Relaxed structures: Pa-3 PtP2(100) on Pm-3m SrTiO3(110)

2 cells of PtP2(100) on 3 of SrTiO3(110), with [010] along [1-10]; the film is strained by +2.5% and −3.4% in the plane and +0.4% along its normal. The learned potential PET-MAD placed the film on the substrate, for up to three pairs of terminations. DFT then relaxed up to 6 Å on each side of the interface, with the rest of the substrate held and the rest of the film rigid, and the same atoms of each slab alone.

The interface (63 O, 64 P, 32 Pt, 21 Sr and 21 Ti atoms), relaxed in r2SCAN+rVV10:
201
Lattice="0 5.5182 0 -11.7059 0 0 0 0 56" pbc="T T F"
O -9.752 4.438 7.261
O -5.85 4.438 7.261
O -1.948 4.438 7.261
O -11.704 2.602 8.167
O -7.802 2.602 8.167
O -3.9 2.602 8.167
Sr -11.704 0.075 8.343
Sr -7.802 0.075 8.343
Sr -3.901 0.075 8.343
Ti -9.754 3.034 8.29
Ti -5.852 3.034 8.29
Ti -1.95 3.034 8.29
O -9.754 1.203 9.58
O -5.852 1.203 9.58
O -1.95 1.203 9.58
O -9.755 3.964 9.84
O -5.854 3.964 9.84
O -1.952 3.964 9.84
Ti -9.753 0.065 11.067
Ti -5.851 0.065 11.067
Ti -1.949 0.065 11.067
Sr -11.705 2.793 11.113
Sr -7.803 2.793 11.113
Sr -3.901 2.793 11.113
O -7.804 5.502 11.075
O -3.902 5.502 11.075
O 0 5.502 11.075
O -9.755 1.38 12.46
O -5.853 1.38 12.46
O -1.951 1.38 12.46
O -9.755 4.139 12.46
O -5.853 4.139 12.46
O -1.951 4.139 12.46
Sr -7.804 0 13.839
Sr -3.902 0 13.839
Sr 0 0 13.839
Ti -9.755 2.759 13.839
O -7.804 2.759 13.839
Ti -5.853 2.759 13.839
O -3.902 2.759 13.839
Ti -1.951 2.759 13.839
O 0 2.759 13.839
O -9.755 1.38 15.219
O -5.853 1.38 15.219
O -1.951 1.38 15.219
O -9.755 4.139 15.219
O -5.853 4.139 15.219
O -1.951 4.139 15.219
Ti -9.755 0 16.599
O -7.804 0 16.599
Ti -5.853 0 16.599
O -3.902 0 16.599
Ti -1.951 0 16.599
O 0 0 16.599
Sr -7.804 2.759 16.599
Sr -3.902 2.759 16.599
Sr 0 2.759 16.599
O -9.755 1.38 17.978
O -5.853 1.38 17.978
O -1.951 1.38 17.978
O -9.755 4.139 17.978
O -5.853 4.139 17.978
O -1.951 4.139 17.978
Sr -7.804 0 19.358
Sr -3.902 0 19.358
Sr 0 0 19.358
Ti -9.755 2.759 19.358
O -7.804 2.759 19.358
Ti -5.853 2.759 19.358
O -3.902 2.759 19.358
Ti -1.951 2.759 19.358
O 0 2.759 19.358
O -9.751 4.159 20.698
O -5.832 4.209 20.697
O -1.963 4.196 20.708
O -9.748 1.4 20.786
O -1.976 1.444 20.861
O -5.824 1.454 20.876
Ti -9.756 0.02 22.145
O -7.771 0.006 22.133
O -0.016 0.022 22.12
Sr -11.638 2.761 22.059
Sr -7.889 2.769 22.051
Sr -3.897 2.779 22.054
Ti -5.858 5.505 22.096
Ti -1.943 5.51 22.096
O -3.893 5.454 22.189
O -5.907 3.897 23.352
O -1.837 3.924 23.378
O -9.762 3.967 23.351
O -9.738 1.161 23.615
O -5.769 1.047 23.834
O -2.005 1.081 23.798
O -7.816 2.566 24.695
Ti -5.944 2.708 24.686
Ti -1.964 2.725 24.708
O -3.864 2.856 24.728
O -11.649 2.514 24.756
Sr -11.649 0.019 24.93
Sr -7.88 0.001 24.95
Ti -9.805 2.843 24.857
Sr -3.897 5.396 24.991
O -9.776 4.326 25.97
O -6.183 3.991 26.169
O -1.529 3.972 26.162
P -9.495 1.774 27.348
P -3.702 1.806 27.489
P -6.471 3.351 27.641
P -0.878 3.416 27.558
Pt -7.284 1.248 28.104
Pt -1.488 1.288 28.131
Pt -10.287 3.962 28.081
Pt -4.363 3.946 28.359
P -10.905 0.675 28.6
P -7.98 4.609 28.67
P -5.047 0.657 28.752
P -2.128 4.663 28.788
P -8.015 1.857 30.336
P -10.912 3.446 30.287
P -2.154 1.86 30.372
P -5.098 3.438 30.476
Pt -10.258 1.279 30.949
Pt -4.421 1.273 31.025
Pt -7.346 4.037 30.977
Pt -1.464 4.039 30.99
P -6.692 0.698 31.613
P -0.808 0.703 31.61
P -9.603 4.626 31.583
P -3.724 4.636 31.65
P -9.597 1.864 33.216
P -3.744 1.864 33.216
P -6.67 3.447 33.215
P -0.817 3.447 33.215
Pt -7.327 1.274 33.852
Pt -1.474 1.274 33.852
Pt -10.252 4.035 33.85
Pt -4.399 4.035 33.85
P -10.91 0.687 34.485
P -5.057 0.687 34.485
P -7.981 4.618 34.485
P -2.128 4.618 34.485
P -7.982 1.86 36.084
P -2.129 1.86 36.084
P -10.91 3.446 36.083
P -5.057 3.446 36.083
Pt -10.253 1.275 36.718
Pt -4.4 1.275 36.718
Pt -7.328 4.033 36.719
Pt -1.475 4.033 36.719
P -6.672 0.689 37.356
P -0.819 0.689 37.356
P -9.597 4.623 37.354
P -3.744 4.623 37.354
P -9.597 1.864 38.952
P -3.744 1.864 38.952
P -6.67 3.447 38.951
P -0.817 3.447 38.951
Pt -7.327 1.274 39.588
Pt -1.474 1.274 39.588
Pt -10.252 4.035 39.587
Pt -4.399 4.035 39.587
P -10.91 0.687 40.222
P -5.057 0.687 40.222
P -7.981 4.618 40.221
P -2.128 4.618 40.221
P -7.982 1.86 41.82
P -2.129 1.86 41.82
P -10.91 3.446 41.82
P -5.057 3.446 41.82
Pt -10.253 1.275 42.455
Pt -4.4 1.275 42.455
Pt -7.328 4.033 42.455
Pt -1.475 4.033 42.455
P -6.672 0.689 43.092
P -0.819 0.689 43.092
P -9.597 4.623 43.09
P -3.744 4.623 43.09
P -9.592 1.872 44.69
P -3.739 1.872 44.69
P -6.664 3.44 44.689
P -0.811 3.44 44.689
Pt -7.337 1.278 45.307
Pt -1.484 1.278 45.307
Pt -10.263 4.034 45.307
Pt -4.41 4.034 45.307
P -10.93 0.687 45.927
P -5.077 0.687 45.927
P -8.004 4.624 45.926
P -2.151 4.624 45.926
P -7.974 1.859 47.636
P -2.121 1.859 47.636
P -10.899 3.456 47.636
P -5.046 3.456 47.636
Pt -10.255 1.241 48.077
Pt -4.402 1.241 48.077
Pt -7.33 4.073 48.076
Pt -1.477 4.073 48.076
P -6.559 0.646 48.779
P -0.706 0.646 48.779
P -9.483 4.672 48.779
P -3.63 4.672 48.779

The strained slab of Pa-3 PtP2(100) alone (64 P and 32 Pt atoms), relaxed in r2SCAN+rVV10:
96
Lattice="0 5.5182 0 -11.7059 0 0 0 0 34.56" pbc="T T F"
P -9.39 1.857 6.6
P -3.537 1.857 6.6
P -6.464 3.407 6.6
P -0.611 3.407 6.6
Pt -7.242 1.293 7.377
Pt -1.389 1.293 7.376
Pt -10.168 3.971 7.376
Pt -4.315 3.971 7.376
P -10.79 0.687 7.817
P -4.937 0.687 7.817
P -7.864 4.577 7.817
P -2.01 4.576 7.817
P -7.955 1.831 9.479
P -2.102 1.83 9.479
P -10.882 3.433 9.479
P -5.029 3.433 9.479
Pt -10.209 1.251 10.103
Pt -4.356 1.251 10.103
Pt -7.283 4.012 10.103
Pt -1.43 4.012 10.103
P -6.616 0.658 10.739
P -0.763 0.657 10.739
P -9.543 4.605 10.738
P -3.69 4.605 10.738
P -9.56 1.84 12.343
P -3.707 1.84 12.343
P -6.632 3.423 12.342
P -0.779 3.423 12.342
Pt -7.289 1.25 12.978
Pt -1.436 1.25 12.978
Pt -10.215 4.011 12.977
Pt -4.362 4.011 12.977
P -10.873 0.663 13.612
P -5.019 0.663 13.612
P -7.943 4.594 13.612
P -2.09 4.594 13.612
P -7.944 1.836 15.21
P -2.091 1.836 15.21
P -10.872 3.422 15.21
P -5.019 3.422 15.21
Pt -10.215 1.251 15.845
Pt -4.362 1.251 15.845
Pt -7.29 4.009 15.846
Pt -1.437 4.009 15.846
P -6.634 0.665 16.483
P -0.781 0.665 16.483
P -9.559 4.599 16.481
P -3.706 4.599 16.481
P -9.56 1.84 18.079
P -3.707 1.84 18.079
P -6.632 3.423 18.078
P -0.779 3.423 18.078
Pt -7.289 1.25 18.715
Pt -1.436 1.25 18.715
Pt -10.215 4.011 18.713
Pt -4.362 4.011 18.713
P -10.873 0.663 19.349
P -5.019 0.663 19.349
P -7.943 4.594 19.348
P -2.09 4.594 19.348
P -7.944 1.836 20.947
P -2.091 1.836 20.947
P -10.872 3.422 20.947
P -5.019 3.422 20.947
Pt -10.215 1.251 21.582
Pt -4.362 1.251 21.582
Pt -7.29 4.009 21.582
Pt -1.437 4.009 21.582
P -6.634 0.665 22.219
P -0.781 0.665 22.219
P -9.559 4.599 22.217
P -3.706 4.599 22.217
P -9.555 1.848 23.817
P -3.701 1.848 23.817
P -6.626 3.416 23.816
P -0.773 3.416 23.816
Pt -7.299 1.254 24.434
Pt -1.446 1.254 24.434
Pt -10.225 4.01 24.434
Pt -4.372 4.01 24.434
P -10.892 0.663 25.054
P -5.039 0.663 25.054
P -7.966 4.6 25.053
P -2.113 4.6 25.053
P -7.936 1.835 26.763
P -2.083 1.835 26.763
P -10.861 3.432 26.763
P -5.008 3.432 26.763
Pt -10.218 1.217 27.203
Pt -4.365 1.217 27.203
Pt -7.292 4.049 27.203
Pt -1.439 4.049 27.203
P -6.521 0.622 27.906
P -0.668 0.622 27.906
P -9.446 4.648 27.906
P -3.593 4.648 27.906
